Relaxed structures from a DFT study of the hcp Ru(0001) / 3.1 O atoms per nm² / CsCl-type RuAl(110) junction

They can include metastable forms and reference structures, such as a clean host or a free molecule. Learned potentials proposed many of the starting structures, and made any amorphous part.

One of the parted halves (7 Al, 3 O and 82 Ru atoms), relaxed in r2SCAN with the first 30 atoms held:
92
Lattice="7.231 0 0 2.4955 13.5281 0 0 0 33" pbc="T T F"
Ru 4.129 0.6 6.5
Ru 6.705 1.501 6.5
Ru 2.051 2.403 6.5
Ru 4.628 3.305 6.5
Ru 7.204 4.207 6.5
Ru 2.55 5.109 6.5
Ru 5.127 6.011 6.5
Ru 7.704 6.913 6.5
Ru 3.049 7.815 6.5
Ru 5.626 8.716 6.5
Ru 8.203 9.618 6.5
Ru 3.548 10.52 6.5
Ru 6.125 11.422 6.5
Ru 8.702 12.324 6.5
Ru 4.048 13.226 6.5
Ru 7.23 0.002 8.614
Ru 2.576 0.903 8.614
Ru 5.153 1.805 8.614
Ru 7.73 2.707 8.614
Ru 3.075 3.609 8.614
Ru 5.652 4.511 8.614
Ru 8.229 5.413 8.614
Ru 3.574 6.315 8.614
Ru 6.151 7.217 8.614
Ru 8.728 8.118 8.614
Ru 4.073 9.02 8.614
Ru 6.65 9.922 8.614
Ru 9.227 10.824 8.614
Ru 4.573 11.726 8.614
Ru 7.149 12.628 8.614
Ru 4.126 0.6 10.716
Ru 6.707 1.507 10.732
Ru 2.05 2.404 10.725
Ru 4.629 3.306 10.733
Ru 7.209 4.209 10.739
Ru 2.553 5.112 10.737
Ru 5.125 6.019 10.737
Ru 7.702 6.919 10.736
Ru 3.044 7.819 10.726
Ru 5.622 8.714 10.718
Ru 8.199 9.618 10.732
Ru 3.546 10.518 10.709
Ru 6.122 11.423 10.714
Ru 8.697 12.319 10.709
Ru 4.049 13.228 10.719
Ru 5.143 1.814 12.829
Ru 3.083 3.607 12.844
Ru 6.646 9.923 12.839
Ru 9.223 10.812 12.841
Ru 4.568 11.732 12.839
Ru 7.144 12.628 12.845
Ru 2.494 13.526 12.819
Ru 2.567 0.914 12.852
Ru 0.512 2.691 12.873
Ru 5.64 4.499 12.852
Ru 1.015 5.42 12.864
Ru 3.564 6.329 12.862
Ru 6.163 7.222 12.87
Ru 8.724 8.127 12.854
Ru 4.063 9.02 12.851
Ru 4.129 0.607 14.908
Ru 6.682 1.483 14.922
Ru 7.213 4.213 14.883
Ru 5.133 5.976 14.9
Ru 5.623 8.717 14.937
Ru 3.553 10.541 14.943
Ru 6.132 11.447 14.929
Ru 8.7 12.323 14.921
Ru 4.041 13.23 14.924
Ru 2.06 2.439 14.982
Ru 4.622 3.318 14.964
Ru 2.599 5.086 14.962
Ru 7.687 6.899 15.011
Ru 3.024 7.818 14.975
Ru 8.197 9.615 15.001
Ru 5.127 1.582 17.046
Al 1.146 5.386 17.041
Ru 4.075 9.176 16.988
Ru 6.65 9.938 17.014
Ru 2.084 10.81 16.993
Ru 4.547 11.703 17.002
Ru 9.679 13.482 17.03
Al 2.541 0.772 17.062
Al 7.66 2.5 17.057
Al 6.158 7.412 17.149
Ru 8.684 8.277 17.122
Al 5.584 4.26 17.166
Al 3.59 6.57 17.182
Al 7.18 12.487 17.15
O 7.326 4.132 17.814
O 5.173 5.925 17.797
O 2.131 6.341 18.136

One of the parted halves (32 Al and 32 Ru atoms), relaxed in r2SCAN with the first 32 atoms held:
64
Lattice="7.231 0 0 2.4955 13.5281 0 0 0 33" pbc="T T F"
Al 5.492 0.833 23.651
Ru 0.676 1.678 23.651
Al 3.092 2.524 23.651
Ru 5.507 3.369 23.651
Al 7.923 4.215 23.651
Ru 3.108 5.06 23.651
Al 5.523 5.906 23.651
Ru 7.939 6.751 23.651
Al 3.124 7.597 23.651
Ru 5.539 8.442 23.651
Al 7.955 9.288 23.651
Ru 3.14 10.133 23.651
Al 5.555 10.979 23.651
Ru 7.971 11.824 23.651
Al 3.156 12.67 23.651
Ru 5.571 13.515 23.651
Al 1.876 0.833 25.783
Ru 4.292 1.678 25.783
Al 6.707 2.524 25.783
Ru 1.892 3.369 25.783
Al 4.308 4.215 25.783
Ru 6.723 5.06 25.783
Al 1.908 5.906 25.783
Ru 4.324 6.751 25.783
Al 6.739 7.597 25.783
Ru 1.924 8.442 25.783
Al 4.34 9.288 25.783
Ru 6.755 10.133 25.783
Al 9.171 10.979 25.783
Ru 4.356 11.824 25.783
Al 6.771 12.67 25.783
Ru 9.187 13.515 25.783
Al 5.487 0.825 19.426
Ru 0.671 1.67 19.414
Al 3.087 2.515 19.426
Ru 5.502 3.361 19.414
Al 7.917 4.206 19.426
Ru 3.101 5.051 19.414
Al 5.516 5.897 19.427
Ru 7.931 6.744 19.414
Al 3.116 7.588 19.425
Ru 5.533 8.434 19.415
Al 7.949 9.28 19.427
Ru 3.134 10.124 19.413
Al 5.549 10.97 19.426
Ru 7.965 11.817 19.414
Al 3.15 12.661 19.426
Ru 5.567 13.507 19.415
Al 1.872 0.827 21.543
Ru 4.288 1.673 21.543
Al 6.704 2.519 21.543
Ru 1.889 3.365 21.542
Al 4.305 4.21 21.543
Ru 6.72 5.056 21.542
Al 1.904 5.901 21.543
Ru 4.32 6.747 21.542
Al 6.735 7.592 21.543
Ru 1.92 8.437 21.542
Al 4.336 9.283 21.543
Ru 6.751 10.128 21.542
Al 9.168 10.974 21.543
Ru 4.353 11.82 21.542
Al 6.768 12.665 21.543
Ru 9.183 13.51 21.542

One of the parted halves (75 Ru atoms), relaxed in r2SCAN with the first 30 atoms held:
75
Lattice="7.231 0 0 2.4955 13.5281 0 0 0 33" pbc="T T F"
Ru 4.129 0.6 6.5
Ru 6.705 1.501 6.5
Ru 2.051 2.403 6.5
Ru 4.628 3.305 6.5
Ru 7.204 4.207 6.5
Ru 2.55 5.109 6.5
Ru 5.127 6.011 6.5
Ru 7.704 6.913 6.5
Ru 3.049 7.815 6.5
Ru 5.626 8.716 6.5
Ru 8.203 9.618 6.5
Ru 3.548 10.52 6.5
Ru 6.125 11.422 6.5
Ru 8.702 12.324 6.5
Ru 4.048 13.226 6.5
Ru 7.23 0.002 8.614
Ru 2.576 0.903 8.614
Ru 5.153 1.805 8.614
Ru 7.73 2.707 8.614
Ru 3.075 3.609 8.614
Ru 5.652 4.511 8.614
Ru 8.229 5.413 8.614
Ru 3.574 6.315 8.614
Ru 6.151 7.217 8.614
Ru 8.728 8.118 8.614
Ru 4.073 9.02 8.614
Ru 6.65 9.922 8.614
Ru 9.227 10.824 8.614
Ru 4.573 11.726 8.614
Ru 7.149 12.628 8.614
Ru 4.13 0.599 10.73
Ru 6.708 1.5 10.73
Ru 2.053 2.403 10.73
Ru 4.629 3.305 10.73
Ru 7.206 4.206 10.729
Ru 2.552 5.108 10.73
Ru 5.129 6.01 10.73
Ru 7.706 6.912 10.729
Ru 3.051 7.814 10.73
Ru 5.628 8.716 10.73
Ru 8.204 9.617 10.73
Ru 3.55 10.52 10.73
Ru 6.127 11.421 10.73
Ru 8.703 12.323 10.73
Ru 4.049 13.225 10.73
Ru 0 0.001 12.864
Ru 2.576 0.903 12.862
Ru 5.153 1.805 12.861
Ru 0.499 2.706 12.862
Ru 3.076 3.608 12.863
Ru 5.653 4.51 12.863
Ru 0.998 5.412 12.863
Ru 3.575 6.314 12.862
Ru 6.152 7.216 12.862
Ru 1.497 8.118 12.863
Ru 4.074 9.02 12.863
Ru 6.65 9.921 12.863
Ru 1.996 10.824 12.862
Ru 4.573 11.725 12.862
Ru 7.15 12.627 12.862
Ru 4.132 0.597 14.89
Ru 6.707 1.5 14.889
Ru 2.051 2.399 14.89
Ru 4.63 3.301 14.889
Ru 7.208 4.203 14.889
Ru 2.553 5.107 14.89
Ru 5.129 6.008 14.89
Ru 7.704 6.91 14.89
Ru 3.051 7.811 14.89
Ru 5.629 8.713 14.89
Ru 8.206 9.616 14.89
Ru 3.55 10.518 14.889
Ru 6.125 11.419 14.89
Ru 8.703 12.32 14.89
Ru 4.051 13.222 14.889

One of the parted halves (39 Al, 3 O and 39 Ru atoms), relaxed in r2SCAN with the first 32 atoms held:
81
Lattice="7.231 0 0 2.4955 13.5281 0 0 0 33" pbc="T T F"
Al 5.492 0.833 23.651
Ru 0.676 1.678 23.651
Al 3.092 2.524 23.651
Ru 5.507 3.369 23.651
Al 7.923 4.215 23.651
Ru 3.108 5.06 23.651
Al 5.523 5.906 23.651
Ru 7.939 6.751 23.651
Al 3.124 7.597 23.651
Ru 5.539 8.442 23.651
Al 7.955 9.288 23.651
Ru 3.14 10.133 23.651
Al 5.555 10.979 23.651
Ru 7.971 11.824 23.651
Al 3.156 12.67 23.651
Ru 5.571 13.515 23.651
Al 1.876 0.833 25.783
Ru 4.292 1.678 25.783
Al 6.707 2.524 25.783
Ru 1.892 3.369 25.783
Al 4.308 4.215 25.783
Ru 6.723 5.06 25.783
Al 1.908 5.906 25.783
Ru 4.324 6.751 25.783
Al 6.739 7.597 25.783
Ru 1.924 8.442 25.783
Al 4.34 9.288 25.783
Ru 6.755 10.133 25.783
Al 9.171 10.979 25.783
Ru 4.356 11.824 25.783
Al 6.771 12.67 25.783
Ru 9.187 13.515 25.783
O 7.533 4.027 16.376
O 5.173 6.005 16.441
Al 3.533 6.8 16.648
O 2.952 5.046 16.838
Al 1.181 5.375 16.978
Al 4.629 4.358 17.134
Al 6.156 7.419 17.068
Al 6.932 2.638 17.22
Ru 8.628 8.079 17.223
Al 6.779 12.516 17.231
Al 2.008 0.734 17.315
Ru 4.529 1.598 17.348
Ru 4.041 9.143 17.341
Ru 6.587 9.985 17.329
Ru 9.159 10.686 17.342
Ru 4.273 11.695 17.342
Ru 9.219 13.461 17.293
Ru 7.904 6.792 19.15
Ru 0.738 1.728 19.322
Ru 5.473 3.38 19.275
Ru 3.038 5.082 19.284
Al 3.116 2.511 19.411
Al 3.116 7.617 19.394
Ru 5.502 8.422 19.381
Al 5.58 10.988 19.446
Ru 8.029 11.799 19.357
Al 3.2 12.728 19.414
Ru 5.647 13.494 19.409
Al 5.562 0.812 19.455
Al 7.861 4.227 19.535
Al 5.509 5.877 19.521
Al 7.916 9.327 19.456
Ru 3.144 10.184 19.461
Al 1.896 0.845 21.517
Ru 4.309 1.685 21.544
Al 6.721 2.532 21.501
Ru 1.912 3.373 21.535
Al 4.295 4.222 21.483
Al 1.891 5.906 21.495
Ru 4.295 6.748 21.523
Al 6.744 7.579 21.549
Ru 1.925 8.443 21.486
Ru 6.751 10.132 21.533
Ru 4.356 11.822 21.522
Ru 9.205 13.518 21.538
Ru 6.709 5.061 21.556
Al 4.361 9.267 21.581
Al 9.143 10.994 21.585
Al 6.781 12.676 21.557

One of the parted halves (7 Al, 2 O and 82 Ru atoms), relaxed in r2SCAN with the first 30 atoms held:
91
Lattice="7.231 0 0 2.4955 13.5281 0 0 0 33" pbc="T T F"
Ru 4.129 0.6 6.5
Ru 6.705 1.501 6.5
Ru 2.051 2.403 6.5
Ru 4.628 3.305 6.5
Ru 7.204 4.207 6.5
Ru 2.55 5.109 6.5
Ru 5.127 6.011 6.5
Ru 7.704 6.913 6.5
Ru 3.049 7.815 6.5
Ru 5.626 8.716 6.5
Ru 8.203 9.618 6.5
Ru 3.548 10.52 6.5
Ru 6.125 11.422 6.5
Ru 8.702 12.324 6.5
Ru 4.048 13.226 6.5
Ru 7.23 0.002 8.614
Ru 2.576 0.903 8.614
Ru 5.153 1.805 8.614
Ru 7.73 2.707 8.614
Ru 3.075 3.609 8.614
Ru 5.652 4.511 8.614
Ru 8.229 5.413 8.614
Ru 3.574 6.315 8.614
Ru 6.151 7.217 8.614
Ru 8.728 8.118 8.614
Ru 4.073 9.02 8.614
Ru 6.65 9.922 8.614
Ru 9.227 10.824 8.614
Ru 4.573 11.726 8.614
Ru 7.149 12.628 8.614
Ru 4.127 0.599 10.718
Ru 6.709 1.505 10.735
Ru 2.054 2.405 10.729
Ru 4.628 3.305 10.736
Ru 7.21 4.209 10.739
Ru 2.555 5.107 10.736
Ru 5.122 6.015 10.735
Ru 7.704 6.914 10.727
Ru 3.048 7.816 10.722
Ru 5.625 8.718 10.715
Ru 8.199 9.621 10.73
Ru 3.546 10.52 10.708
Ru 6.123 11.422 10.715
Ru 8.698 12.319 10.71
Ru 4.05 13.228 10.722
Ru 5.148 1.811 12.833
Ru 8.723 8.128 12.838
Ru 4.074 9.025 12.841
Ru 6.646 9.918 12.843
Ru 9.222 10.811 12.846
Ru 4.567 11.729 12.842
Ru 2.498 13.526 12.824
Ru 2.57 0.912 12.855
Ru 0.515 2.692 12.874
Ru 3.084 3.609 12.862
Ru 5.646 4.499 12.855
Ru 1.017 5.411 12.86
Ru 3.567 6.317 12.864
Ru 6.151 7.221 12.859
Ru 7.148 12.627 12.85
Ru 4.136 0.606 14.914
Ru 6.691 1.483 14.93
Ru 7.218 4.218 14.891
Ru 5.147 5.984 14.902
Ru 7.675 6.912 14.948
Ru 3.035 7.836 14.933
Ru 5.62 8.705 14.943
Ru 3.555 10.534 14.948
Ru 6.133 11.439 14.933
Ru 8.701 12.321 14.927
Ru 4.047 13.219 14.928
Ru 2.064 2.434 14.984
Ru 4.634 3.308 14.967
Ru 2.601 5.078 14.993
Ru 8.199 9.607 15.001
Al 1.102 5.534 17.025
Ru 4.041 9.153 16.996
Ru 6.646 9.921 17.019
Ru 2.072 10.795 17.004
Ru 4.556 11.674 17.005
Ru 9.681 13.485 17.035
Al 2.545 0.767 17.061
Ru 5.158 1.589 17.054
Al 7.685 2.548 17.058
Al 3.553 6.545 17.094
Ru 8.718 8.175 17.084
Al 5.589 4.276 17.174
Al 6.18 7.4 17.202
Al 7.184 12.48 17.151
O 7.352 4.195 17.805
O 5.129 5.927 17.809

One of the parted halves (32 Al, 1 O and 32 Ru atoms), relaxed in r2SCAN with the first 32 atoms held:
65
Lattice="7.231 0 0 2.4955 13.5281 0 0 0 33" pbc="T T F"
Al 5.492 0.833 23.651
Ru 0.676 1.678 23.651
Al 3.092 2.524 23.651
Ru 5.507 3.369 23.651
Al 7.923 4.215 23.651
Ru 3.108 5.06 23.651
Al 5.523 5.906 23.651
Ru 7.939 6.751 23.651
Al 3.124 7.597 23.651
Ru 5.539 8.442 23.651
Al 7.955 9.288 23.651
Ru 3.14 10.133 23.651
Al 5.555 10.979 23.651
Ru 7.971 11.824 23.651
Al 3.156 12.67 23.651
Ru 5.571 13.515 23.651
Al 1.876 0.833 25.783
Ru 4.292 1.678 25.783
Al 6.707 2.524 25.783
Ru 1.892 3.369 25.783
Al 4.308 4.215 25.783
Ru 6.723 5.06 25.783
Al 1.908 5.906 25.783
Ru 4.324 6.751 25.783
Al 6.739 7.597 25.783
Ru 1.924 8.442 25.783
Al 4.34 9.288 25.783
Ru 6.755 10.133 25.783
Al 9.171 10.979 25.783
Ru 4.356 11.824 25.783
Al 6.771 12.67 25.783
Ru 9.187 13.515 25.783
O 9.184 13.512 18.364
Al 5.429 0.884 19.319
Al 3.216 12.616 19.319
Ru 0.66 1.662 19.433
Al 3.052 2.518 19.44
Ru 5.475 3.387 19.428
Ru 3.108 5.063 19.412
Al 5.524 5.915 19.438
Ru 7.937 6.75 19.415
Al 3.12 7.585 19.438
Ru 5.537 8.436 19.412
Ru 3.171 10.112 19.428
Al 5.593 10.982 19.44
Ru 7.986 11.838 19.434
Ru 5.571 13.514 19.436
Al 7.917 4.19 19.452
Al 7.959 9.309 19.451
Al 1.879 0.843 21.546
Ru 4.304 1.673 21.534
Al 6.718 2.53 21.541
Ru 1.898 3.376 21.542
Ru 6.724 5.063 21.546
Al 1.908 5.905 21.544
Ru 4.323 6.75 21.547
Al 6.738 7.596 21.545
Ru 1.922 8.438 21.546
Ru 6.748 10.126 21.541
Al 9.16 10.971 21.542
Ru 4.342 11.828 21.534
Al 6.767 12.657 21.547
Ru 9.186 13.514 21.52
Al 4.306 4.215 21.551
Al 4.34 9.286 21.552
